Relaxed structures from a DFT study of the Σ57 (227)[1-10] symmetric tilt grain boundary in fcc Rh

They can include metastable forms and reference structures, such as a clean host or a free molecule. Learned potentials proposed many of the starting structures, and made any amorphous part.

One form of the boundary (Rh126), relaxed in r2SCAN:
126
Lattice="2.6874 0 0 0 20.2898 0 0 0 32.1066" pbc="T T T"
Rh 0 10.763 0.085
Rh 1.344 6.327 0.429
Rh 0 1.858 0.781
Rh 0 13.246 1.092
Rh 1.344 17.717 1.066
Rh 1.344 8.82 1.373
Rh 0 4.364 1.722
Rh 1.344 20.177 2.085
Rh 1.344 11.289 2.333
Rh 0 15.767 2.272
Rh 0 6.887 2.677
Rh 1.344 2.391 3.035
Rh 1.344 13.776 3.303
Rh 0 18.206 3.396
Rh 0 9.362 3.637
Rh 1.344 4.961 3.943
Rh 0 0.424 4.342
Rh 0 11.85 4.562
Rh 1.344 16.211 4.626
Rh 1.344 7.477 4.942
Rh 0 3.055 5.236
Rh 1.344 18.695 5.692
Rh 1.344 13.799 5.834
Rh 1.344 9.92 5.889
Rh 0 5.563 6.203
Rh 1.344 1.167 6.499
Rh 0 15.761 6.943
Rh 0 11.9 7.202
Rh 1.344 3.706 7.488
Rh 1.344 7.382 7.603
Rh 0 19.627 7.81
Rh 0 9.482 8.139
Rh 1.344 17.527 8.346
Rh 1.344 13.851 8.461
Rh 0 1.755 8.748
Rh 0 5.616 9.006
Rh 1.344 11.312 9.45
Rh 0 15.708 9.746
Rh 1.344 3.654 10.116
Rh 1.344 20.065 10.06
Rh 1.344 8.55 10.258
Rh 0 13.2 10.713
Rh 1.344 17.622 11.008
Rh 1.344 6.066 11.324
Rh 0 1.705 11.388
Rh 0 10.569 11.608
Rh 1.344 15.106 12.006
Rh 0 19.507 12.313
Rh 1.344 3.631 12.646
Rh 0 8.061 12.554
Rh 1.344 12.536 12.914
Rh 0 17.032 13.273
Rh 1.344 1.145 13.617
Rh 0 5.623 13.678
Rh 1.344 10.032 13.865
Rh 0 14.509 14.227
Rh 1.344 18.965 14.577
Rh 0 3.101 14.858
Rh 1.344 7.572 14.884
Rh 0 12.003 15.169
Rh 1.344 16.472 15.521
Rh 0 0.618 15.865
Rh 1.344 5.072 16.001
Rh 0 9.527 16.138
Rh 1.344 13.962 16.482
Rh 0 18.432 16.834
Rh 1.344 2.572 17.119
Rh 0 7.043 17.145
Rh 1.344 11.47 17.426
Rh 0 15.926 17.775
Rh 1.344 0.113 18.138
Rh 0 4.522 18.325
Rh 1.344 9 18.386
Rh 0 13.402 18.73
Rh 1.344 17.899 19.089
Rh 0 2.084 19.449
Rh 1.344 6.514 19.357
Rh 0 10.928 19.69
Rh 1.344 15.328 19.997
Rh 0 19.866 20.395
Rh 0 8.44 20.615
Rh 1.344 4.079 20.679
Rh 1.344 12.813 20.995
Rh 0 17.234 21.29
Rh 1.344 1.595 21.745
Rh 1.344 6.491 21.887
Rh 1.344 10.37 21.942
Rh 0 14.726 22.257
Rh 1.344 19.123 22.553
Rh 0 4.529 22.996
Rh 0 8.39 23.255
Rh 1.344 16.583 23.542
Rh 1.344 12.907 23.657
Rh 0 0.663 23.864
Rh 0 10.808 24.193
Rh 1.344 2.763 24.4
Rh 1.344 6.439 24.514
Rh 0 18.535 24.801
Rh 0 14.674 25.06
Rh 1.344 8.978 25.503
Rh 0 4.582 25.799
Rh 1.344 0.225 26.114
Rh 1.344 16.636 26.169
Rh 1.344 11.74 26.311
Rh 0 7.089 26.767
Rh 1.344 2.668 27.061
Rh 1.344 14.224 27.377
Rh 0 18.585 27.441
Rh 0 9.721 27.661
Rh 1.344 5.183 28.059
Rh 0 0.783 28.366
Rh 0 12.229 28.607
Rh 1.344 16.659 28.699
Rh 1.344 7.754 28.967
Rh 0 3.258 29.326
Rh 0 14.667 29.731
Rh 1.344 19.145 29.67
Rh 1.344 10.257 29.918
Rh 0 5.781 30.281
Rh 1.344 1.325 30.63
Rh 1.344 12.717 30.937
Rh 0 17.188 30.911
Rh 0 8.287 31.222
Rh 1.344 3.817 31.574
Rh 0 19.672 31.918
Rh 1.344 15.217 32.055

One form of the boundary (Rh126), relaxed in r2SCAN:
126
Lattice="2.6874 0 0 0 20.2898 0 0 0 32.0862" pbc="T T T"
Rh 0 12.013 0.282
Rh 1.344 7.561 0.546
Rh 0 3.114 0.653
Rh 1.344 18.972 0.852
Rh 0 14.524 1.231
Rh 1.344 10.043 1.569
Rh 0 5.589 1.733
Rh 1.344 1.151 1.859
Rh 0 17.038 2.166
Rh 1.344 12.549 2.526
Rh 0 8.065 2.834
Rh 1.344 3.627 2.959
Rh 0 19.499 3.13
Rh 1.344 15.12 3.442
Rh 0 10.566 3.831
Rh 1.344 6.069 4.044
Rh 0 1.67 4.088
Rh 1.344 17.617 4.432
Rh 0 13.221 4.715
Rh 1.344 8.538 5.135
Rh 0 4.019 5.278
Rh 1.344 20.051 5.389
Rh 0 15.714 5.707
Rh 1.344 11.349 5.974
Rh 0 6.338 6.345
Rh 0 1.773 6.665
Rh 1.344 13.848 6.98
Rh 1.344 17.53 7.099
Rh 0 9.511 7.238
Rh 0 19.636 7.634
Rh 1.344 3.837 7.67
Rh 1.344 7.54 8.161
Rh 0 11.905 8.236
Rh 0 15.755 8.495
Rh 1.344 1.21 8.897
Rh 0 5.543 9.226
Rh 1.344 9.887 9.535
Rh 1.344 13.792 9.606
Rh 1.344 18.71 9.755
Rh 0 3.093 10.111
Rh 1.344 7.431 10.648
Rh 1.344 16.217 10.803
Rh 0 11.835 10.87
Rh 0 0.431 11.07
Rh 1.344 4.942 11.488
Rh 0 9.365 11.824
Rh 1.344 13.78 12.127
Rh 0 18.205 12.051
Rh 1.344 2.391 12.351
Rh 0 6.864 12.825
Rh 1.344 11.295 13.104
Rh 0 15.77 13.159
Rh 1.344 20.168 13.345
Rh 0 4.346 13.71
Rh 1.344 8.818 14.082
Rh 0 13.259 14.336
Rh 1.344 17.713 14.394
Rh 0 1.849 14.621
Rh 1.344 6.31 15.042
Rh 0 10.769 15.352
Rh 1.344 15.238 15.48
Rh 0 19.658 15.639
Rh 1.344 3.802 15.965
Rh 0 8.277 16.325
Rh 1.344 12.729 16.589
Rh 0 17.176 16.696
Rh 1.344 1.318 16.895
Rh 0 5.765 17.274
Rh 1.344 10.247 17.612
Rh 0 14.701 17.776
Rh 1.344 19.139 17.902
Rh 0 3.252 18.209
Rh 1.344 7.741 18.57
Rh 0 12.225 18.877
Rh 1.344 16.662 19.002
Rh 0 0.791 19.173
Rh 1.344 5.17 19.485
Rh 0 9.724 19.874
Rh 1.344 14.221 20.087
Rh 0 18.62 20.131
Rh 1.344 2.673 20.475
Rh 0 7.069 20.758
Rh 1.344 11.751 21.178
Rh 0 16.27 21.321
Rh 1.344 0.239 21.432
Rh 0 4.576 21.75
Rh 1.344 8.941 22.017
Rh 0 13.952 22.388
Rh 0 18.517 22.708
Rh 1.344 6.442 23.023
Rh 1.344 2.759 23.142
Rh 0 10.779 23.281
Rh 0 0.654 23.677
Rh 1.344 16.453 23.713
Rh 1.344 12.75 24.204
Rh 0 8.385 24.28
Rh 0 4.535 24.538
Rh 1.344 19.08 24.94
Rh 0 14.746 25.27
Rh 1.344 6.497 25.649
Rh 1.344 10.402 25.578
Rh 1.344 1.58 25.798
Rh 0 17.197 26.154
Rh 1.344 12.859 26.691
Rh 1.344 4.073 26.846
Rh 0 8.455 26.913
Rh 0 19.859 27.113
Rh 1.344 15.347 27.531
Rh 0 10.925 27.867
Rh 0 2.085 28.094
Rh 1.344 6.51 28.17
Rh 1.344 17.899 28.395
Rh 0 13.426 28.868
Rh 1.344 8.995 29.148
Rh 0 4.52 29.202
Rh 1.344 0.121 29.388
Rh 0 15.944 29.753
Rh 1.344 11.471 30.125
Rh 1.344 2.577 30.437
Rh 0 7.031 30.38
Rh 0 18.441 30.664
Rh 1.344 13.98 31.085
Rh 0 9.521 31.395
Rh 1.344 5.052 31.523
Rh 0 0.631 31.682
Rh 1.344 16.488 32.008

One form of the boundary (Rh126), relaxed in r2SCAN:
126
Lattice="2.6874 0 0 0 20.2898 0 0 0 32.1811" pbc="T T T"
Rh 2.016 9.05 0.131
Rh 0.672 4.6 0.377
Rh 2.016 0.125 0.482
Rh 0.672 15.943 0.6
Rh 2.016 11.516 0.963
Rh 0.672 7.097 1.42
Rh 2.016 2.643 1.573
Rh 0.672 18.452 1.66
Rh 2.016 13.988 1.863
Rh 0.672 9.567 2.397
Rh 2.016 5.142 2.649
Rh 0.672 0.688 2.756
Rh 2.016 16.49 2.866
Rh 0.672 12.024 3.217
Rh 2.016 7.611 3.703
Rh 0.672 3.171 3.847
Rh 2.016 19.009 3.908
Rh 0.672 14.514 4.085
Rh 2.016 10.063 4.683
Rh 0.672 5.653 4.953
Rh 2.016 1.215 5.069
Rh 0.672 17.072 5.129
Rh 2.016 12.537 5.443
Rh 0.672 8.12 6.02
Rh 2.016 3.686 6.1
Rh 0.672 19.531 6.135
Rh 2.016 15.123 6.216
Rh 0.672 10.627 7.034
Rh 2.016 6.149 7.283
Rh 0.672 1.749 7.397
Rh 2.016 17.584 7.424
Rh 0.672 13.226 7.534
Rh 2.016 8.61 8.316
Rh 2.016 3.902 8.658
Rh 2.016 15.219 8.697
Rh 0.672 19.671 8.659
Rh 2.016 12.512 9.614
Rh 2.016 1.41 9.714
Rh 0.672 6.025 9.689
Rh 0.672 17.232 9.716
Rh 0.672 10.222 9.937
Rh 0.672 14.687 10.811
Rh 0.672 3.449 10.902
Rh 2.016 19.221 10.888
Rh 2.016 8.038 11.024
Rh 0.672 12.29 11.815
Rh 0.672 0.955 12.018
Rh 2.016 16.721 11.961
Rh 2.016 5.481 12.059
Rh 0.672 9.844 12.556
Rh 2.016 14.247 13.035
Rh 0.672 18.723 13.129
Rh 2.016 2.946 13.188
Rh 0.672 7.366 13.389
Rh 2.016 11.751 13.986
Rh 0.672 16.218 14.214
Rh 2.016 0.418 14.297
Rh 0.672 4.893 14.399
Rh 2.016 9.283 14.797
Rh 0.672 13.718 15.266
Rh 2.016 18.197 15.395
Rh 0.672 2.39 15.478
Rh 2.016 6.828 15.687
Rh 0.672 11.24 16.221
Rh 2.016 15.69 16.468
Rh 0.672 20.165 16.572
Rh 2.016 4.347 16.691
Rh 0.672 8.773 17.053
Rh 2.016 13.193 17.511
Rh 0.672 17.647 17.663
Rh 2.016 1.838 17.751
Rh 0.672 6.302 17.953
Rh 2.016 10.723 18.488
Rh 0.672 15.148 18.74
Rh 2.016 19.601 18.846
Rh 0.672 3.799 18.957
Rh 2.016 8.266 19.308
Rh 0.672 12.679 19.794
Rh 2.016 17.118 19.937
Rh 0.672 1.281 19.998
Rh 2.016 5.776 20.176
Rh 0.672 10.227 20.773
Rh 2.016 14.637 21.044
Rh 2.016 3.218 21.219
Rh 0.672 19.075 21.16
Rh 0.672 7.753 21.533
Rh 2.016 12.17 22.11
Rh 2.016 0.759 22.225
Rh 0.672 16.603 22.191
Rh 0.672 5.166 22.307
Rh 2.016 9.663 23.125
Rh 0.672 14.141 23.373
Rh 0.672 2.706 23.515
Rh 2.016 18.541 23.487
Rh 2.016 7.063 23.625
Rh 0.672 11.679 24.407
Rh 2.016 0.618 24.75
Rh 0.672 16.388 24.748
Rh 0.672 5.071 24.788
Rh 0.672 7.778 25.704
Rh 2.016 3.058 25.807
Rh 2.016 14.264 25.78
Rh 0.672 18.879 25.804
Rh 2.016 10.068 26.027
Rh 2.016 5.603 26.902
Rh 0.672 1.069 26.978
Rh 2.016 16.841 26.992
Rh 0.672 12.251 27.115
Rh 2.016 8 27.905
Rh 0.672 3.569 28.052
Rh 0.672 14.809 28.149
Rh 2.016 19.334 28.109
Rh 2.016 10.446 28.646
Rh 0.672 6.043 29.125
Rh 2.016 1.567 29.219
Rh 0.672 17.344 29.279
Rh 2.016 12.923 29.479
Rh 0.672 8.539 30.077
Rh 2.016 4.072 30.305
Rh 0.672 19.872 30.387
Rh 2.016 15.397 30.49
Rh 0.672 11.007 30.888
Rh 2.016 6.572 31.357
Rh 0.672 2.093 31.485
Rh 2.016 17.899 31.569
Rh 0.672 13.461 31.777

One form of the boundary (Rh126), relaxed in r2SCAN:
126
Lattice="2.6874 0 0 0 20.2898 0 0 0 32.1445" pbc="T T T"
Rh 2.016 15.424 0.011
Rh 0.672 10.959 0.077
Rh 2.016 6.49 0.409
Rh 0.672 2.014 0.866
Rh 0.672 13.474 1.209
Rh 2.016 17.896 1.196
Rh 2.016 9.003 1.328
Rh 0.672 4.527 1.723
Rh 2.016 0.067 2.298
Rh 2.016 11.5 2.258
Rh 0.672 15.903 2.283
Rh 0.672 7.091 2.64
Rh 2.016 2.578 3.111
Rh 0.672 9.582 3.544
Rh 2.016 13.933 3.54
Rh 0.672 18.394 3.554
Rh 2.016 5.182 3.869
Rh 0.672 0.659 4.63
Rh 2.016 11.558 4.765
Rh 0.672 16.053 4.817
Rh 2.016 7.656 4.909
Rh 0.672 3.343 5.258
Rh 0.672 13.573 5.843
Rh 2.016 18.082 5.9
Rh 0.672 9.734 6.155
Rh 2.016 5.364 6.383
Rh 2.016 1.792 6.866
Rh 2.016 15.587 7.07
Rh 0.672 7.386 7.206
Rh 0.672 19.905 7.273
Rh 2.016 11.744 7.358
Rh 0.672 3.897 8.044
Rh 0.672 17.527 8.316
Rh 2.016 9.277 8.404
Rh 0.672 13.704 8.514
Rh 0.672 1.556 9.214
Rh 2.016 6.198 9.157
Rh 0.672 11.185 9.577
Rh 2.016 19.519 9.671
Rh 2.016 15.629 9.761
Rh 2.016 3.786 10.322
Rh 0.672 8.31 10.449
Rh 2.016 13.11 10.764
Rh 0.672 17.558 11.029
Rh 2.016 1.404 11.454
Rh 0.672 5.84 11.479
Rh 2.016 10.377 11.689
Rh 0.672 15.02 12.023
Rh 2.016 19.346 12.409
Rh 0.672 3.391 12.618
Rh 2.016 7.849 12.713
Rh 0.672 12.401 12.936
Rh 2.016 16.894 13.329
Rh 0.672 0.957 13.721
Rh 2.016 5.366 13.784
Rh 0.672 9.856 13.926
Rh 2.016 14.362 14.243
Rh 0.672 18.804 14.675
Rh 2.016 2.9 14.938
Rh 0.672 7.344 14.983
Rh 2.016 11.844 15.174
Rh 0.672 16.318 15.565
Rh 2.016 0.445 16.031
Rh 0.672 4.866 16.083
Rh 2.016 9.331 16.15
Rh 0.672 13.8 16.481
Rh 2.016 18.275 16.938
Rh 0.672 2.393 17.268
Rh 2.016 6.816 17.282
Rh 0.672 11.287 17.4
Rh 2.016 15.763 17.796
Rh 0.672 8.789 18.33
Rh 2.016 4.386 18.356
Rh 0.672 20.223 18.37
Rh 2.016 13.199 18.712
Rh 0.672 17.712 19.183
Rh 2.016 1.896 19.626
Rh 0.672 6.357 19.613
Rh 2.016 10.707 19.616
Rh 0.672 15.108 19.941
Rh 2.016 19.63 20.702
Rh 0.672 8.731 20.837
Rh 2.016 4.237 20.889
Rh 0.672 12.634 20.982
Rh 2.016 16.946 21.331
Rh 2.016 6.716 21.915
Rh 0.672 2.208 21.972
Rh 2.016 10.556 22.228
Rh 0.672 14.926 22.455
Rh 0.672 18.498 22.938
Rh 0.672 4.702 23.142
Rh 2.016 0.384 23.345
Rh 2.016 12.903 23.279
Rh 0.672 8.546 23.431
Rh 2.016 16.392 24.117
Rh 2.016 2.763 24.388
Rh 0.672 11.013 24.477
Rh 2.016 6.586 24.586
Rh 0.672 14.092 25.23
Rh 2.016 18.733 25.287
Rh 2.016 9.104 25.649
Rh 0.672 0.771 25.744
Rh 0.672 4.661 25.833
Rh 0.672 16.504 26.395
Rh 2.016 11.98 26.521
Rh 0.672 7.18 26.836
Rh 2.016 2.731 27.101
Rh 0.672 18.886 27.526
Rh 2.016 14.449 27.551
Rh 0.672 9.913 27.762
Rh 2.016 5.269 28.095
Rh 0.672 0.944 28.481
Rh 2.016 16.898 28.691
Rh 0.672 12.44 28.785
Rh 2.016 7.888 29.008
Rh 0.672 3.395 29.401
Rh 2.016 19.333 29.793
Rh 0.672 14.924 29.856
Rh 2.016 10.434 29.998
Rh 0.672 5.928 30.315
Rh 2.016 1.486 30.748
Rh 0.672 17.39 31.01
Rh 2.016 12.946 31.055
Rh 0.672 8.446 31.246
Rh 2.016 3.972 31.638
Rh 0.672 19.844 32.104

The cleaved cell (Rh126, net moment 4.5 μB), relaxed in r2SCAN:
126
Lattice="2.6874 0 0 0 20.2898 0 0 0 45.1066" pbc="T T F"
Rh 0.001 2.133 6.648
Rh 0.001 6.478 7.008
Rh 1.344 11.122 7.155
Rh 1.344 4.2 7.406
Rh 0.001 15.597 7.425
Rh 1.344 20.131 7.614
Rh 1.344 8.583 7.968
Rh 0.001 13.084 8.232
Rh 1.344 17.55 8.517
Rh 0.001 1.611 9.01
Rh 1.344 6.094 9.179
Rh 0.001 10.539 9.276
Rh 1.344 15.015 9.558
Rh 0.001 19.434 9.83
Rh 1.344 3.609 9.997
Rh 0.001 8.068 10.287
Rh 1.344 12.527 10.537
Rh 0.001 17.003 10.818
Rh 1.344 1.128 11.182
Rh 0.001 5.551 11.367
Rh 1.344 10.032 11.508
Rh 0.001 14.489 11.798
Rh 1.344 18.942 12.116
Rh 0.001 3.092 12.366
Rh 1.344 7.54 12.539
Rh 0.001 11.998 12.776
Rh 1.344 16.451 13.07
Rh 0.001 0.588 13.426
Rh 1.344 5.013 13.645
Rh 0.001 9.501 13.776
Rh 1.344 13.954 14.081
Rh 0.001 18.409 14.392
Rh 1.344 2.547 14.67
Rh 0.001 7.004 14.785
Rh 1.344 11.45 15.03
Rh 0.001 15.914 15.341
Rh 1.344 0.087 15.696
Rh 0.001 4.482 15.952
Rh 1.344 8.969 16.01
Rh 0.001 13.384 16.321
Rh 1.344 17.874 16.652
Rh 0.001 2.049 17.012
Rh 1.344 6.472 16.994
Rh 0.001 10.899 17.3
Rh 1.344 15.316 17.572
Rh 0.001 19.837 17.953
Rh 0.001 8.414 18.237
Rh 1.344 4.035 18.298
Rh 1.344 12.799 18.573
Rh 0.001 17.223 18.856
Rh 1.344 1.552 19.31
Rh 1.344 6.463 19.516
Rh 1.344 10.356 19.551
Rh 0.001 14.708 19.835
Rh 1.344 19.113 20.12
Rh 0.001 4.5 20.618
Rh 0.001 8.366 20.875
Rh 1.344 16.575 21.101
Rh 1.344 12.88 21.234
Rh 0.001 0.652 21.431
Rh 0.001 10.785 21.801
Rh 1.344 2.734 22.031
Rh 1.344 6.418 22.141
Rh 0.001 18.526 22.37
Rh 0.001 14.665 22.617
Rh 1.344 8.964 23.125
Rh 0.001 4.569 23.422
Rh 1.344 0.232 23.693
Rh 1.344 16.624 23.724
Rh 1.344 11.68 23.924
Rh 0.001 7.076 24.392
Rh 1.344 2.669 24.689
Rh 1.344 14.176 24.92
Rh 0.001 18.579 25.006
Rh 0.001 9.68 25.297
Rh 1.344 5.172 25.687
Rh 0.001 0.772 25.963
Rh 0.001 12.187 26.207
Rh 1.344 16.627 26.24
Rh 1.344 7.725 26.604
Rh 0.001 3.249 26.95
Rh 1.344 19.127 27.234
Rh 0.001 14.622 27.263
Rh 1.344 10.221 27.559
Rh 0.001 5.759 27.914
Rh 1.344 1.319 28.229
Rh 0.001 17.16 28.435
Rh 1.344 12.676 28.53
Rh 0.001 8.258 28.867
Rh 1.344 3.812 29.219
Rh 0.001 19.667 29.484
Rh 1.344 15.166 29.552
Rh 0.001 10.731 29.853
Rh 1.344 6.302 30.175
Rh 0.001 1.853 30.49
Rh 1.344 17.698 30.666
Rh 0.001 13.207 30.785
Rh 1.344 8.787 31.135
Rh 0.001 4.345 31.507
Rh 0.001 15.717 31.808
Rh 1.344 20.173 31.768
Rh 1.344 11.287 32.126
Rh 0.001 6.859 32.448
Rh 1.344 2.37 32.776
Rh 1.344 13.775 32.985
Rh 0.001 18.186 32.959
Rh 0.001 9.375 33.415
Rh 1.344 4.906 33.774
Rh 0.001 0.372 34.046
Rh 1.344 16.178 34.063
Rh 0.001 11.914 34.415
Rh 1.344 7.399 34.652
Rh 0.001 2.886 35.004
Rh 1.344 18.591 35.208
Rh 1.344 14.018 35.521
Rh 1.344 9.97 35.632
Rh 0.001 5.543 36.103
Rh 1.344 0.902 36.339
Rh 0.001 16.342 36.357
Rh 1.344 3.516 37.103
Rh 1.344 7.79 37.112
Rh 0.001 12.382 37.137
Rh 0.001 19.119 37.365
Rh 0.001 9.927 37.837
Rh 1.344 14.562 37.982
Rh 1.344 17.147 38.459

The cleaved cell (Rh126, net moment 0.1 μB), relaxed in r2SCAN:
126
Lattice="2.6874 0 0 0 20.2898 0 0 0 45.1066" pbc="T T F"
Rh 1.344 13.619 6.425
Rh 1.344 1.606 7.087
Rh 0.001 15.596 7.591
Rh 0.001 11.686 7.672
Rh 1.344 7.048 7.808
Rh 1.344 4.241 8.101
Rh 0.001 19.851 8.181
Rh 0.001 9.14 8.579
Rh 1.344 17.654 8.781
Rh 1.344 13.664 8.951
Rh 0.001 2.039 9.212
Rh 0.001 6.045 9.753
Rh 1.344 11.082 9.873
Rh 0.001 15.689 10.186
Rh 1.344 20.152 10.441
Rh 1.344 3.855 10.626
Rh 1.344 8.467 10.791
Rh 0.001 13.087 11.157
Rh 1.344 17.638 11.42
Rh 0.001 1.792 11.821
Rh 1.344 6.068 12.05
Rh 0.001 10.534 12.094
Rh 1.344 15.071 12.407
Rh 0.001 19.55 12.697
Rh 0.001 8.081 13.116
Rh 1.344 3.661 13.167
Rh 1.344 12.527 13.394
Rh 0.001 17.037 13.667
Rh 1.344 1.158 14.054
Rh 0.001 5.61 14.308
Rh 1.344 10.048 14.377
Rh 0.001 14.513 14.661
Rh 1.344 18.968 14.987
Rh 0.001 3.091 15.368
Rh 1.344 7.59 15.437
Rh 0.001 12.02 15.655
Rh 1.344 16.479 15.94
Rh 0.001 0.613 16.308
Rh 1.344 5.053 16.574
Rh 0.001 9.546 16.652
Rh 1.344 13.98 16.935
Rh 0.001 18.432 17.265
Rh 1.344 2.561 17.621
Rh 0.001 7.047 17.681
Rh 1.344 11.487 17.915
Rh 0.001 15.937 18.214
Rh 1.344 0.104 18.59
Rh 0.001 4.511 18.87
Rh 1.344 9.011 18.897
Rh 0.001 13.42 19.191
Rh 1.344 17.898 19.53
Rh 0.001 2.07 19.937
Rh 1.344 6.517 19.885
Rh 0.001 10.941 20.182
Rh 1.344 15.346 20.446
Rh 0.001 19.852 20.85
Rh 0.001 8.464 21.127
Rh 1.344 4.059 21.211
Rh 1.344 12.84 21.444
Rh 0.001 17.246 21.744
Rh 1.344 1.563 22.221
Rh 1.344 6.514 22.406
Rh 1.344 10.407 22.451
Rh 0.001 14.74 22.71
Rh 1.344 19.129 23.018
Rh 0.001 4.554 23.506
Rh 0.001 8.413 23.77
Rh 1.344 16.581 23.999
Rh 1.344 12.904 24.096
Rh 0.001 0.659 24.345
Rh 0.001 10.828 24.713
Rh 1.344 2.761 24.876
Rh 1.344 6.459 25.03
Rh 0.001 18.523 25.266
Rh 0.001 14.655 25.524
Rh 1.344 8.996 26.022
Rh 0.001 4.582 26.283
Rh 1.344 0.215 26.59
Rh 1.344 16.618 26.624
Rh 1.344 11.721 26.838
Rh 0.001 7.099 27.277
Rh 1.344 2.665 27.54
Rh 1.344 14.2 27.85
Rh 0.001 18.567 27.902
Rh 0.001 9.721 28.189
Rh 1.344 5.185 28.546
Rh 0.001 0.767 28.835
Rh 0.001 12.218 29.141
Rh 1.344 16.63 29.148
Rh 1.344 7.755 29.476
Rh 0.001 3.254 29.793
Rh 1.344 19.128 30.136
Rh 0.001 14.645 30.208
Rh 1.344 10.257 30.46
Rh 0.001 5.785 30.77
Rh 1.344 1.318 31.088
Rh 0.001 17.158 31.345
Rh 1.344 12.709 31.489
Rh 0.001 8.283 31.732
Rh 1.344 3.821 32.033
Rh 0.001 19.665 32.382
Rh 1.344 15.185 32.527
Rh 0.001 10.758 32.755
Rh 1.344 6.328 33.033
Rh 0.001 1.873 33.338
Rh 1.344 17.696 33.593
Rh 0.001 13.244 33.778
Rh 1.344 8.805 34.017
Rh 0.001 4.358 34.298
Rh 1.344 20.189 34.633
Rh 0.001 15.699 34.794
Rh 1.344 11.291 34.988
Rh 0.001 6.849 35.287
Rh 1.344 2.366 35.586
Rh 0.001 18.211 35.828
Rh 1.344 13.775 36.097
Rh 0.001 9.311 36.264
Rh 1.344 4.895 36.532
Rh 0.001 0.473 36.927
Rh 1.344 16.267 36.987
Rh 0.001 11.807 37.221
Rh 1.344 7.398 37.591
Rh 0.001 2.974 37.76
Rh 1.344 18.776 37.969
Rh 1.344 9.889 38.409
Rh 0.001 5.45 38.682
